Relaxed structures from a DFT study of SOCl2 adsorbed on fluorinated monoclinic HfO2(-111), with 18.3 F per nm²

They can include metastable forms and reference structures, such as a clean host or a free molecule. Learned potentials proposed many of the starting structures, and made any amorphous part.

A slab (Cl2F48Hf36O49S), relaxed in r2SCAN+rVV10 with the first 48 atoms held:
136
Lattice="11.8704 0 0 -4.9449 11.0328 0 0 0 32" pbc="T T F"
F 9.338 1.95 5.002
F 3.736 5.632 5
F -1.868 9.308 5
F 0.893 5.012 5.549
F 6.496 1.331 5.55
F 7.156 8.689 5.55
F 2.478 2.905 5.79
F 8.741 6.584 5.793
F 3.136 10.257 5.793
F -0.059 2.375 5.91
F 6.208 6.051 5.912
F 0.603 9.726 5.913
F 7.902 3.656 6.112
F 2.297 7.333 6.113
F -3.308 11.009 6.113
F 10.588 0.273 6.436
F 4.982 3.952 6.436
F -0.624 7.63 6.437
O 4.238 0.622 6.831
Hf 9.644 2.478 6.787
O -1.368 4.301 6.831
Hf 4.039 6.155 6.787
O 4.898 7.978 6.832
Hf -1.566 9.832 6.787
Hf 6.326 0.195 7.047
Hf 0.721 3.875 7.045
Hf 6.986 7.552 7.046
Hf 3.796 2.488 7.232
Hf -1.809 6.166 7.234
Hf 4.457 9.844 7.234
F 8.348 0.873 7.5
F 2.743 4.551 7.499
F -2.862 8.229 7.502
Hf 0.484 0.349 7.714
Hf 6.749 4.027 7.713
Hf 1.143 7.705 7.713
F 1.806 2.053 7.871
O 5.873 2.157 7.941
F 8.072 5.729 7.873
O 0.267 5.835 7.941
F 2.467 9.407 7.875
O 6.533 9.512 7.942
O -0.677 2.062 8.205
O 5.588 5.74 8.205
O -0.017 9.419 8.206
O 8.494 3.226 8.455
O 2.889 6.904 8.455
O -2.716 10.583 8.455
O 3.811 2.908 9.174
O -1.79 6.596 9.165
O 4.471 10.266 9.186
O 6.614 0.209 9.509
O 0.999 3.881 9.481
O 7.257 7.563 9.482
O 0.208 0.251 9.82
O 6.481 3.922 9.817
O 0.872 7.609 9.817
Hf 5.49 1.982 10.113
Hf -0.097 5.648 10.086
Hf 6.159 9.333 10.114
O -1.403 4.1 10.247
O 4.206 0.423 10.267
Hf -0.289 2.316 10.293
Hf 5.969 5.988 10.283
O 4.872 7.773 10.284
Hf 0.377 9.678 10.309
O 9.629 1.683 10.54
Hf 8.537 3.473 10.495
O 4.019 5.364 10.504
Hf 2.92 7.144 10.507
O -1.567 9.041 10.548
Hf -2.678 10.825 10.514
Hf 8.366 0.108 10.746
Hf 2.759 3.805 10.728
Hf -2.859 7.485 10.703
O 1.767 1.849 10.978
O 8.021 5.531 10.974
O 2.427 9.198 11
O 1.632 5.577 11.339
O -3.956 9.258 11.333
O 7.247 1.901 11.372
O -1.183 6.521 11.626
O 4.458 2.891 11.658
O 5.087 10.194 11.694
O -0.244 2.626 12.329
O 5.973 6.165 12.342
O 0.44 9.994 12.354
O 2.619 0.039 12.618
O 8.868 3.723 12.599
O 3.274 7.352 12.589
O -3.239 7.285 12.833
F 0.155 0.085 12.913
O 2.359 3.63 12.861
F 0.788 7.434 12.915
O 3.042 10.945 12.917
Hf 1.475 1.774 13.061
Hf 7.735 5.442 13.067
Hf 2.145 9.093 13.094
F 6.424 3.69 13.19
F -0.125 4.923 13.325
F 6.214 8.521 13.305
F 5.47 1.332 13.43
Hf 7.625 1.904 13.599
Hf -1.19 6.961 13.567
Hf 4.376 3.311 13.672
Hf 1.908 5.626 13.712
Hf -3.624 9.261 13.721
Hf 5.16 10.633 13.674
O 9.671 1.503 13.765
O -1.533 8.853 13.857
Hf -1.404 3.337 14.039
O 3.956 5.214 13.964
Hf 4.857 6.991 14.017
Hf -0.731 10.701 14.062
F 3.972 9.066 14.28
F 3.173 1.797 14.383
F -2.371 5.472 14.369
F 0.305 2.097 14.675
F 6.629 5.894 14.688
F 1.016 9.519 14.7
F 8.396 3.304 14.913
F 2.601 7.156 14.871
F 0.107 6.588 15.026
F 6.669 10.115 14.957
F -2.784 10.669 14.951
F 7.18 1.019 15.217
F 1.725 4.484 15.22
F 8.214 8.063 15.212
F 5.277 3.136 15.349
F -1.078 3.79 15.844
F 5.094 7.463 15.841
O 9.491 0 15.89
F 4.522 0.129 15.867
Cl 2.772 9.368 17.348
S 4.226 10.792 17.297
Cl 5.793 9.735 18.078

A slab (Cl2F48Hf36O49S), relaxed in r2SCAN+rVV10 with the first 48 atoms held:
136
Lattice="11.8704 0 0 -4.9449 11.0328 0 0 0 32" pbc="T T F"
F 9.338 1.95 5.002
F 3.736 5.632 5
F -1.868 9.308 5
F 0.893 5.012 5.549
F 6.496 1.331 5.55
F 7.156 8.689 5.55
F 2.478 2.905 5.79
F 8.741 6.584 5.793
F 3.136 10.257 5.793
F -0.059 2.375 5.91
F 6.208 6.051 5.912
F 0.603 9.726 5.913
F 7.902 3.656 6.112
F 2.297 7.333 6.113
F -3.308 11.009 6.113
F 10.588 0.273 6.436
F 4.982 3.952 6.436
F -0.624 7.63 6.437
O 4.238 0.622 6.831
Hf 9.644 2.478 6.787
O -1.368 4.301 6.831
Hf 4.039 6.155 6.787
O 4.898 7.978 6.832
Hf -1.566 9.832 6.787
Hf 6.326 0.195 7.047
Hf 0.721 3.875 7.045
Hf 6.986 7.552 7.046
Hf 3.796 2.488 7.232
Hf -1.809 6.166 7.234
Hf 4.457 9.844 7.234
F 8.348 0.873 7.5
F 2.743 4.551 7.499
F -2.862 8.229 7.502
Hf 0.484 0.349 7.714
Hf 6.749 4.027 7.713
Hf 1.143 7.705 7.713
F 1.806 2.053 7.871
O 5.873 2.157 7.941
F 8.072 5.729 7.873
O 0.267 5.835 7.941
F 2.467 9.407 7.875
O 6.533 9.512 7.942
O -0.677 2.062 8.205
O 5.588 5.74 8.205
O -0.017 9.419 8.206
O 8.494 3.226 8.455
O 2.889 6.904 8.455
O -2.716 10.583 8.455
O 3.812 2.908 9.173
O -1.791 6.595 9.165
O 4.472 10.266 9.186
O 6.614 0.21 9.508
O 0.999 3.88 9.479
O 7.257 7.562 9.483
O 0.208 0.251 9.82
O 6.481 3.923 9.817
O 0.872 7.608 9.816
Hf 5.49 1.982 10.112
Hf -0.097 5.647 10.086
Hf 6.159 9.333 10.115
O -1.403 4.1 10.247
O 4.205 0.423 10.265
Hf -0.289 2.317 10.293
Hf 5.969 5.989 10.285
O 4.871 7.774 10.286
Hf 0.376 9.678 10.305
O 9.629 1.684 10.541
Hf 8.537 3.475 10.497
O 4.02 5.363 10.505
Hf 2.92 7.141 10.507
O -1.568 9.041 10.547
Hf -2.678 10.825 10.514
Hf 8.366 0.111 10.743
Hf 2.758 3.805 10.727
Hf -2.858 7.484 10.704
O 1.767 1.85 10.978
O 8.019 5.53 10.977
O 2.429 9.198 10.995
O 1.632 5.575 11.336
O -3.955 9.258 11.334
O 7.247 1.903 11.37
O -1.181 6.521 11.627
O 4.457 2.889 11.657
O 5.088 10.197 11.693
O -0.244 2.627 12.33
O 5.973 6.171 12.346
O 0.44 9.998 12.349
O 2.618 0.04 12.618
O 8.871 3.724 12.6
O 3.268 7.345 12.591
O -3.238 7.283 12.832
F 0.155 0.087 12.911
O 2.36 3.632 12.862
F 0.791 7.434 12.916
O 3.044 10.948 12.91
Hf 1.476 1.776 13.061
Hf 7.733 5.443 13.072
Hf 2.144 9.097 13.082
F 6.425 3.69 13.181
F -0.122 4.923 13.329
F 6.214 8.524 13.306
F 5.472 1.33 13.427
Hf 7.625 1.903 13.603
Hf -1.187 6.96 13.568
Hf 4.379 3.308 13.67
Hf 1.914 5.626 13.716
Hf -3.621 9.261 13.719
Hf 5.161 10.631 13.673
O 9.672 1.501 13.78
O -1.529 8.852 13.851
Hf -1.404 3.338 14.041
O 3.964 5.21 13.968
Hf 4.855 6.993 14.024
Hf -0.729 10.7 14.061
F 3.964 9.06 14.259
F 3.174 1.797 14.384
F -2.37 5.474 14.372
F 0.308 2.101 14.678
F 6.622 5.892 14.693
F 1.016 9.512 14.693
F 8.389 3.31 14.913
F 2.629 7.137 14.888
F 0.119 6.591 15.025
F 6.682 10.118 14.954
F -2.774 10.664 14.953
F 7.186 1.004 15.211
F 1.73 4.481 15.223
F 8.221 8.059 15.208
F 5.292 3.127 15.343
F -1.082 3.792 15.847
F 5.122 7.522 15.835
F 4.531 0.127 15.866
O 4.534 10.946 15.879
S 4.328 10.622 17.291
Cl 2.631 9.502 17.389
Cl 8.617 1.331 18.131

A slab (Cl2F48Hf36O49S), relaxed in r2SCAN+rVV10 with the first 48 atoms held:
136
Lattice="11.8704 0 0 -4.9449 11.0328 0 0 0 32" pbc="T T F"
F 9.338 1.95 5.002
F 3.736 5.632 5
F -1.868 9.308 5
F 0.893 5.012 5.549
F 6.496 1.331 5.55
F 7.156 8.689 5.55
F 2.478 2.905 5.79
F 8.741 6.584 5.793
F 3.136 10.257 5.793
F -0.059 2.375 5.91
F 6.208 6.051 5.912
F 0.603 9.726 5.913
F 7.902 3.656 6.112
F 2.297 7.333 6.113
F -3.308 11.009 6.113
F 10.588 0.273 6.436
F 4.982 3.952 6.436
F -0.624 7.63 6.437
O 4.238 0.622 6.831
Hf 9.644 2.478 6.787
O -1.368 4.301 6.831
Hf 4.039 6.155 6.787
O 4.898 7.978 6.832
Hf -1.566 9.832 6.787
Hf 6.326 0.195 7.047
Hf 0.721 3.875 7.045
Hf 6.986 7.552 7.046
Hf 3.796 2.488 7.232
Hf -1.809 6.166 7.234
Hf 4.457 9.844 7.234
F 8.348 0.873 7.5
F 2.743 4.551 7.499
F -2.862 8.229 7.502
Hf 0.484 0.349 7.714
Hf 6.749 4.027 7.713
Hf 1.143 7.705 7.713
F 1.806 2.053 7.871
O 5.873 2.157 7.941
F 8.072 5.729 7.873
O 0.267 5.835 7.941
F 2.467 9.407 7.875
O 6.533 9.512 7.942
O -0.677 2.062 8.205
O 5.588 5.74 8.205
O -0.017 9.419 8.206
O 8.494 3.226 8.455
O 2.889 6.904 8.455
O -2.716 10.583 8.455
O 3.812 2.909 9.173
O -1.791 6.595 9.166
O 4.472 10.267 9.185
O 6.614 0.21 9.507
O 0.999 3.879 9.479
O 7.257 7.562 9.483
O 0.209 0.251 9.82
O 6.481 3.924 9.817
O 0.872 7.609 9.816
Hf 5.491 1.982 10.112
Hf -0.097 5.647 10.085
Hf 6.158 9.333 10.115
O -1.402 4.1 10.248
O 4.205 0.423 10.264
Hf -0.288 2.317 10.293
Hf 5.97 5.989 10.285
O 4.871 7.773 10.287
Hf 0.376 9.679 10.304
O 9.63 1.685 10.541
Hf 8.537 3.474 10.498
O 4.021 5.362 10.506
Hf 2.92 7.14 10.507
O -1.568 9.041 10.546
Hf -2.678 10.825 10.514
Hf 8.367 0.113 10.743
Hf 2.758 3.804 10.727
Hf -2.858 7.484 10.704
O 1.767 1.85 10.979
O 8.019 5.53 10.979
O 2.429 9.198 10.994
O 1.632 5.574 11.335
O -3.955 9.258 11.334
O 7.247 1.904 11.37
O -1.18 6.522 11.627
O 4.457 2.888 11.657
O 5.088 10.198 11.692
O -0.245 2.623 12.331
O 5.975 6.174 12.347
O 0.438 9.997 12.348
O 2.618 0.038 12.619
O 8.875 3.726 12.6
O 3.266 7.34 12.591
O -3.236 7.283 12.833
F 0.155 0.085 12.915
O 2.361 3.631 12.862
F 0.793 7.434 12.916
O 3.044 10.95 12.911
Hf 1.476 1.776 13.061
Hf 7.735 5.442 13.075
Hf 2.143 9.099 13.078
F 6.426 3.69 13.18
F -0.12 4.922 13.327
F 6.216 8.526 13.304
F 5.472 1.329 13.427
Hf 7.625 1.903 13.611
Hf -1.184 6.958 13.567
Hf 4.38 3.306 13.669
Hf 1.916 5.625 13.718
Hf -3.62 9.259 13.718
Hf 5.162 10.631 13.674
O 9.672 1.5 13.793
O -1.526 8.851 13.853
Hf -1.403 3.337 14.043
O 3.968 5.208 13.966
Hf 4.856 6.991 14.018
Hf -0.729 10.7 14.062
F 3.964 9.054 14.244
F 3.175 1.795 14.384
F -2.368 5.477 14.373
F 0.31 2.101 14.679
F 6.619 5.892 14.694
F 1.023 9.515 14.693
F 8.39 3.318 14.912
F 2.643 7.128 14.894
F 0.128 6.588 15.021
F 6.681 10.116 14.959
F -2.776 10.662 14.953
F 7.182 1.014 15.219
F 1.737 4.478 15.224
F 8.219 8.059 15.208
F 5.293 3.128 15.341
F -1.073 3.802 15.844
F 5.139 7.554 15.824
F 4.528 0.122 15.868
O 4.51 10.928 15.876
S 4.518 10.313 17.209
Cl 2.72 9.382 17.412
Cl 9.196 0.863 18.474

A slab (Cl2F48Hf36O49S), relaxed in r2SCAN+rVV10 with the first 48 atoms held:
136
Lattice="11.8704 0 0 -4.9449 11.0328 0 0 0 32" pbc="T T F"
F 9.338 1.95 5.002
F 3.736 5.632 5
F -1.868 9.308 5
F 0.893 5.012 5.549
F 6.496 1.331 5.55
F 7.156 8.689 5.55
F 2.478 2.905 5.79
F 8.741 6.584 5.793
F 3.136 10.257 5.793
F -0.059 2.375 5.91
F 6.208 6.051 5.912
F 0.603 9.726 5.913
F 7.902 3.656 6.112
F 2.297 7.333 6.113
F -3.308 11.009 6.113
F 10.588 0.273 6.436
F 4.982 3.952 6.436
F -0.624 7.63 6.437
O 4.238 0.622 6.831
Hf 9.644 2.478 6.787
O -1.368 4.301 6.831
Hf 4.039 6.155 6.787
O 4.898 7.978 6.832
Hf -1.566 9.832 6.787
Hf 6.326 0.195 7.047
Hf 0.721 3.875 7.045
Hf 6.986 7.552 7.046
Hf 3.796 2.488 7.232
Hf -1.809 6.166 7.234
Hf 4.457 9.844 7.234
F 8.348 0.873 7.5
F 2.743 4.551 7.499
F -2.862 8.229 7.502
Hf 0.484 0.349 7.714
Hf 6.749 4.027 7.713
Hf 1.143 7.705 7.713
F 1.806 2.053 7.871
O 5.873 2.157 7.941
F 8.072 5.729 7.873
O 0.267 5.835 7.941
F 2.467 9.407 7.875
O 6.533 9.512 7.942
O -0.677 2.062 8.205
O 5.588 5.74 8.205
O -0.017 9.419 8.206
O 8.494 3.226 8.455
O 2.889 6.904 8.455
O -2.716 10.583 8.455
O 3.814 2.918 9.164
O -1.793 6.588 9.187
O 4.472 10.263 9.175
O 6.604 0.202 9.481
O 0.991 3.886 9.483
O 7.274 7.566 9.51
O 0.216 0.245 9.817
O 6.477 3.931 9.817
O 0.868 7.606 9.82
Hf 5.508 1.97 10.085
Hf -0.107 5.656 10.118
Hf 6.148 9.337 10.113
O 4.202 0.423 10.249
Hf -0.296 2.311 10.284
O -1.393 4.096 10.285
Hf 5.982 6.001 10.306
O 4.866 7.778 10.267
Hf 0.372 9.671 10.295
O 9.625 1.685 10.504
Hf 8.525 3.463 10.508
O 4.038 5.364 10.547
Hf 2.926 7.147 10.514
O -1.582 9.039 10.54
Hf -2.672 10.831 10.493
Hf 8.363 0.128 10.73
Hf 2.747 3.808 10.703
Hf -2.841 7.462 10.745
O 1.757 1.852 10.975
O 8.034 5.521 10.995
O 2.427 9.204 10.979
O 7.236 1.898 11.337
O 1.65 5.581 11.334
O -3.963 9.258 11.372
O 4.423 2.845 11.626
O -1.178 6.518 11.7
O 5.117 10.245 11.659
O -0.29 2.49 12.342
O 0.415 9.979 12.33
O 6.045 6.316 12.353
O 2.599 0.038 12.6
O 8.875 3.668 12.587
O 3.28 7.394 12.619
O 2.368 3.608 12.832
F 6.394 3.759 12.916
O -3.224 7.271 12.916
F 0.815 7.441 12.917
O 3.018 10.985 12.862
Hf 1.469 1.766 13.069
Hf 7.751 5.415 13.083
Hf 2.135 9.129 13.062
F 0.156 0.016 13.186
F 5.48 1.243 13.323
F -0.048 4.843 13.309
F 6.136 8.689 13.427
Hf 4.417 3.283 13.567
Hf -3.577 9.268 13.578
Hf 7.513 1.948 13.719
Hf 1.984 5.582 13.728
Hf -1.103 6.954 13.688
Hf 5.036 10.665 13.673
O -1.539 8.859 13.776
O 4.082 5.175 13.859
O 9.563 1.534 13.964
Hf -1.41 3.313 14.019
Hf -0.741 10.694 14.047
Hf 4.879 7.024 14.062
F -2.298 5.377 14.263
F 3.236 1.792 14.366
F 3.834 9.15 14.383
F 0.363 2.217 14.689
F 6.651 5.859 14.706
F 0.967 9.46 14.678
F 8.215 3.473 14.876
F -2.82 10.664 14.91
F 5.722 2.903 15.021
F 0.416 6.435 14.959
F 2.833 6.987 14.955
F 7.335 0.8 15.222
F 1.962 4.376 15.211
F 7.837 8.384 15.209
F 5.938 10.491 15.35
F 4.524 0.121 15.85
F -1.173 3.797 15.84
O -1.721 7.27 15.884
F 5.197 7.493 15.864
S -2.601 7.128 17.05
Cl -2.566 8.951 17.956
Cl -1.505 6.051 18.397

A slab (Cl2F48Hf36O49S), relaxed in r2SCAN+rVV10 with the first 48 atoms held:
136
Lattice="11.8704 0 0 -4.9449 11.0328 0 0 0 32" pbc="T T F"
F 9.338 1.95 5.002
F 3.736 5.632 5
F -1.868 9.308 5
F 0.893 5.012 5.549
F 6.496 1.331 5.55
F 7.156 8.689 5.55
F 2.478 2.905 5.79
F 8.741 6.584 5.793
F 3.136 10.257 5.793
F -0.059 2.375 5.91
F 6.208 6.051 5.912
F 0.603 9.726 5.913
F 7.902 3.656 6.112
F 2.297 7.333 6.113
F -3.308 11.009 6.113
F 10.588 0.273 6.436
F 4.982 3.952 6.436
F -0.624 7.63 6.437
O 4.238 0.622 6.831
Hf 9.644 2.478 6.787
O -1.368 4.301 6.831
Hf 4.039 6.155 6.787
O 4.898 7.978 6.832
Hf -1.566 9.832 6.787
Hf 6.326 0.195 7.047
Hf 0.721 3.875 7.045
Hf 6.986 7.552 7.046
Hf 3.796 2.488 7.232
Hf -1.809 6.166 7.234
Hf 4.457 9.844 7.234
F 8.348 0.873 7.5
F 2.743 4.551 7.499
F -2.862 8.229 7.502
Hf 0.484 0.349 7.714
Hf 6.749 4.027 7.713
Hf 1.143 7.705 7.713
F 1.806 2.053 7.871
O 5.873 2.157 7.941
F 8.072 5.729 7.873
O 0.267 5.835 7.941
F 2.467 9.407 7.875
O 6.533 9.512 7.942
O -0.677 2.062 8.205
O 5.588 5.74 8.205
O -0.017 9.419 8.206
O 8.494 3.226 8.455
O 2.889 6.904 8.455
O -2.716 10.583 8.455
O 3.812 2.911 9.169
O -1.793 6.594 9.169
O 4.473 10.268 9.18
O 6.606 0.204 9.49
O 0.995 3.877 9.473
O 7.258 7.562 9.481
O 0.21 0.25 9.818
O 6.477 3.926 9.816
O 0.871 7.608 9.815
Hf 5.503 1.973 10.091
Hf -0.101 5.648 10.085
Hf 6.16 9.33 10.1
O 4.21 0.421 10.268
Hf -0.293 2.312 10.296
O -1.397 4.097 10.257
Hf 5.972 5.99 10.295
O 4.87 7.776 10.278
Hf 0.371 9.668 10.3
O 9.631 1.684 10.539
Hf 8.532 3.473 10.51
O 4.026 5.361 10.528
Hf 2.922 7.144 10.511
O -1.576 9.041 10.538
Hf -2.679 10.827 10.513
Hf 8.35 0.127 10.732
Hf 2.738 3.809 10.711
Hf -2.864 7.485 10.711
O 1.762 1.852 10.985
O 8.022 5.532 10.982
O 2.427 9.201 10.99
O 7.247 1.901 11.348
O 1.635 5.577 11.323
O -3.962 9.259 11.336
O 4.431 2.869 11.632
O -1.174 6.533 11.633
O 5.089 10.217 11.67
O -0.256 2.58 12.347
O 0.409 9.923 12.349
O 5.996 6.224 12.351
O 2.639 0.043 12.612
O 8.918 3.74 12.598
O 3.292 7.369 12.606
O -3.232 7.294 12.846
F 0.162 0.077 12.911
O 2.368 3.63 12.852
F 6.435 3.732 12.936
F 0.825 7.408 12.931
O 3.027 10.966 12.875
Hf 1.489 1.768 13.08
Hf 7.755 5.44 13.083
Hf 2.15 9.106 13.081
F 5.478 1.235 13.307
F -0.107 4.901 13.321
F 6.179 8.555 13.306
Hf 4.438 3.29 13.575
Hf -1.16 6.955 13.571
Hf 5.12 10.642 13.617
Hf 7.521 1.91 13.72
Hf -3.659 9.263 13.727
Hf 1.922 5.589 13.758
O 9.606 1.486 13.918
O -1.571 8.83 13.929
Hf -1.412 3.309 14.032
O 4.008 5.159 13.977
Hf 4.859 6.982 14.03
Hf -0.74 10.663 14.047
F 3.938 9.125 14.323
F 3.24 1.833 14.377
F -2.357 5.501 14.381
F 0.326 2.107 14.686
F 6.607 5.816 14.692
F 1.006 9.478 14.692
F 8.316 3.379 14.895
F 2.717 7.066 14.921
F -2.831 10.713 14.92
F 5.747 2.902 15.019
F 0.175 6.551 15.012
F 6.578 10.181 14.957
F 7.272 0.794 15.221
F 1.754 4.433 15.246
F 8.086 8.103 15.231
F 4.533 0.162 15.826
F -1.095 3.816 15.821
F 5.196 7.536 15.817
Cl 4.432 10.898 16.806
S 6.082 9.84 17.745
Cl 0.446 0.433 17.881
O 5.637 9.513 19.069
